Relaxed structures: I4/mmm Ca4Sb2O(001) on Pnma SrGd2O4(001)

3 cells of Ca4Sb2O(001) on 2 of SrGd2O4(001), with [1-10] along [010]; the film is strained by +4.3% and +1.3% in the plane and −1.3% along its normal. The learned potential PET-MAD placed the film on the substrate, for up to three pairs of terminations. DFT then relaxed up to 6 Å on each side of the interface, with the rest of the substrate held and the rest of the film rigid, and the same atoms of each slab alone.

The interface (36 Ca, 32 Gd, 73 O, 18 Sb and 16 Sr atoms), relaxed in r2SCAN+rVV10:
175
Lattice="-6.9009 0 0 -3.4505 -10.0542 0 0 0 60.48" pbc="T T F"
O -6.037 -4.756 7.46
O -2.586 -4.756 7.46
O -7.763 -7.879 8.088
O -4.312 -7.879 8.088
Sr -6.038 -2.558 8.219
Sr -2.587 -2.558 8.219
Gd -7.763 -5.678 8.385
Gd -4.312 -5.678 8.385
Gd -9.488 -9.071 8.584
Gd -6.038 -9.071 8.584
O -4.313 -0.697 8.68
O -0.863 -0.697 8.68
O -7.763 -3.575 9.702
O -4.313 -3.575 9.702
O -6.039 -6.241 10.069
O -2.589 -6.241 10.069
O -9.489 -9.345 10.72
O -6.038 -9.345 10.72
Gd -4.313 -0.832 11.106
Gd -0.862 -0.832 11.106
Gd -6.038 -4.276 11.15
Gd -2.588 -4.276 11.15
Sr -7.764 -7.463 11.486
Sr -4.314 -7.463 11.486
O -6.038 -2.099 11.913
O -2.588 -2.099 11.913
O -7.763 -4.92 12.351
O -4.313 -4.92 12.351
O -7.763 -9.947 13.148
O -4.313 -9.947 13.148
O -6.038 -7.181 13.593
O -2.588 -7.181 13.593
Sr -4.313 -2.513 13.954
Sr -0.863 -2.513 13.954
Gd -9.489 -9.307 14.397
Gd -6.038 -9.307 14.397
Gd -7.763 -5.859 14.418
Gd -4.313 -5.859 14.418
O -6.038 -4.299 14.794
O -2.588 -4.299 14.794
O -6.038 -1.311 15.528
O -2.588 -1.311 15.528
O -7.763 -8.743 15.961
O -4.313 -8.743 15.961
O -7.763 -5.755 16.695
O -4.313 -5.755 16.695
Gd -6.038 -4.195 17.071
Gd -2.588 -4.195 17.071
Gd -4.313 -0.748 17.092
Gd -0.863 -0.748 17.092
Sr -6.038 -7.541 17.535
Sr -2.588 -7.541 17.535
O -7.763 -2.873 17.895
O -4.313 -2.873 17.895
O -6.038 -0.107 18.341
O -2.588 -0.107 18.341
O -6.038 -5.135 19.138
O -2.588 -5.135 19.138
O -7.763 -7.9 19.584
O -4.313 -7.9 19.584
Sr -6.038 -2.514 19.945
Sr -2.588 -2.514 19.945
Gd -9.489 -9.222 20.408
Gd -6.038 -9.222 20.408
Gd -7.763 -5.775 20.387
Gd -4.313 -5.775 20.387
O -4.313 -0.728 20.784
O -0.863 -0.728 20.784
O -7.763 -3.716 21.518
O -4.313 -3.716 21.518
O -6.038 -6.338 21.951
O -2.588 -6.338 21.951
O -9.489 -9.326 22.686
O -6.038 -9.326 22.686
Gd -6.038 -4.28 23.083
Gd -2.588 -4.28 23.083
Gd -4.313 -0.832 23.061
Gd -0.863 -0.832 23.061
Sr -7.763 -7.54 23.525
Sr -4.313 -7.54 23.525
O -6.038 -2.154 23.886
O -2.588 -2.154 23.886
O -7.763 -4.92 24.331
O -4.313 -4.92 24.331
O -7.764 -9.819 25.02
O -4.313 -9.938 25.114
O -6.059 -7.11 25.474
O -2.567 -7.11 25.474
Sr -4.313 -2.473 25.98
Sr -7.764 -2.549 26.067
Gd -9.473 -9.236 26.281
Gd -6.054 -9.236 26.281
Gd -7.764 -5.851 26.312
Gd -4.313 -5.901 26.445
O -6.055 -4.398 26.906
O -2.571 -4.398 26.905
O -5.867 -1.138 27.408
O -2.759 -1.138 27.408
O -4.313 -8.512 27.704
O -7.764 -8.452 27.879
O -4.313 -5.695 28.727
O -7.764 -2.932 28.658
Gd -0.863 -0.743 28.772
Gd -6.035 -4.125 29.172
Gd -2.592 -4.125 29.172
Gd -4.313 -0.546 29.16
Sr -5.986 -7.556 29.42
Sr -2.641 -7.556 29.42
O -7.764 -5.682 29.686
O -4.314 -2.76 29.835
O -9.737 -9.831 30.038
O -5.79 -9.831 30.037
Ca -4.313 -9.659 31.827
Ca -7.764 -5.93 32.119
Ca -4.314 -2.599 32.128
Sb -4.314 -6.033 32.254
Sb -7.764 -2.747 32.348
Sb -7.764 -9.285 32.505
Ca -9.51 -7.713 34.624
Ca -6.018 -7.713 34.625
O -7.764 -5.989 34.613
O -4.314 -2.67 34.609
Ca -6.039 -4.34 34.651
Ca -2.588 -4.34 34.651
Ca -6.049 -0.959 34.667
Ca -2.579 -0.959 34.666
O -4.314 -9.386 34.784
Sb -7.764 -9.366 36.85
Sb -4.313 -6.015 36.85
Sb -7.764 -2.663 36.85
Ca -4.314 -9.367 37.256
Ca -7.765 -6.016 37.256
Ca -4.314 -2.665 37.256
Ca -7.765 -9.366 40.022
Ca -4.315 -6.015 40.022
Ca -7.765 -2.663 40.022
Sb -4.316 -9.367 40.428
Sb -7.766 -6.015 40.428
Sb -4.316 -2.664 40.428
O -7.765 -9.366 42.649
Ca -6.039 -7.691 42.649
O -4.314 -6.014 42.649
Ca -2.588 -4.34 42.649
O -7.765 -2.663 42.649
Ca -6.039 -0.988 42.649
Ca -9.491 -7.691 42.65
Ca -6.041 -4.34 42.65
Ca -2.59 -0.989 42.65
Sb -4.313 -9.366 44.871
Sb -7.764 -6.015 44.871
Sb -4.313 -2.663 44.871
Ca -7.765 -9.367 45.278
Ca -4.314 -6.016 45.278
Ca -7.765 -2.665 45.278
Ca -4.315 -9.366 48.043
Ca -7.765 -6.015 48.043
Ca -4.315 -2.663 48.043
Sb -7.766 -9.367 48.45
Sb -4.316 -6.015 48.45
Sb -7.766 -2.664 48.45
O -4.315 -9.368 50.714
Ca -9.487 -7.691 50.663
Ca -6.039 -7.692 50.663
O -7.766 -6.016 50.714
Ca -6.036 -4.339 50.663
Ca -2.588 -4.341 50.663
O -4.315 -2.665 50.714
Ca -6.039 -0.989 50.663
Ca -2.586 -0.988 50.663
Sb -7.767 -9.367 52.896
Sb -4.317 -6.016 52.896
Sb -7.767 -2.664 52.896
Ca -4.31 -9.366 53.124
Ca -7.76 -6.015 53.124
Ca -4.31 -2.663 53.124

The strained slab of I4/mmm Ca4Sb2O(001) alone (36 Ca, 9 O and 18 Sb atoms), relaxed in r2SCAN+rVV10:
63
Lattice="-6.9009 0 0 -3.4505 -10.0542 0 0 0 34.56" pbc="T T F"
Ca -4.311 -9.364 6.798
Ca -7.766 -6.012 6.798
Ca -4.316 -2.659 6.797
Sb -7.77 -9.364 7.026
Sb -4.321 -6.011 7.027
Sb -7.77 -2.661 7.027
O -4.316 -9.363 9.207
O -7.769 -6.011 9.206
O -4.317 -2.66 9.209
Ca -9.494 -7.69 9.266
Ca -6.043 -7.69 9.265
Ca -6.042 -4.338 9.265
Ca -2.593 -4.338 9.266
Ca -6.043 -0.987 9.267
Ca -2.591 -0.986 9.265
Sb -7.769 -9.362 11.489
Sb -4.319 -6.011 11.489
Sb -7.769 -2.659 11.489
Ca -4.32 -9.363 11.896
Ca -7.77 -6.012 11.896
Ca -4.32 -2.661 11.896
Ca -7.771 -9.362 14.662
Ca -4.32 -6.011 14.662
Ca -7.771 -2.659 14.662
Sb -4.322 -9.363 15.068
Sb -7.772 -6.011 15.068
Sb -4.322 -2.66 15.068
O -7.771 -9.362 17.289
Ca -9.497 -7.688 17.29
Ca -6.044 -7.687 17.289
O -4.32 -6.01 17.289
Ca -6.046 -4.336 17.29
Ca -2.594 -4.336 17.289
O -7.771 -2.659 17.289
Ca -6.044 -0.984 17.289
Ca -2.596 -0.985 17.29
Sb -4.319 -9.362 19.511
Sb -7.769 -6.011 19.511
Sb -4.319 -2.659 19.511
Ca -7.77 -9.363 19.917
Ca -4.32 -6.012 19.917
Ca -7.77 -2.661 19.917
Ca -4.32 -9.362 22.683
Ca -7.771 -6.011 22.683
Ca -4.32 -2.659 22.683
Sb -7.772 -9.363 23.089
Sb -4.322 -6.011 23.089
Sb -7.772 -2.66 23.089
Ca -9.492 -7.687 25.303
Ca -6.044 -7.688 25.303
Ca -6.042 -4.335 25.303
Ca -2.594 -4.337 25.303
Ca -6.044 -0.985 25.303
Ca -2.592 -0.984 25.303
O -4.321 -9.364 25.354
O -7.771 -6.013 25.354
O -4.321 -2.661 25.354
Sb -7.773 -9.363 27.536
Sb -4.323 -6.012 27.536
Sb -7.773 -2.66 27.536
Ca -4.315 -9.362 27.763
Ca -7.766 -6.011 27.763
Ca -4.315 -2.659 27.763
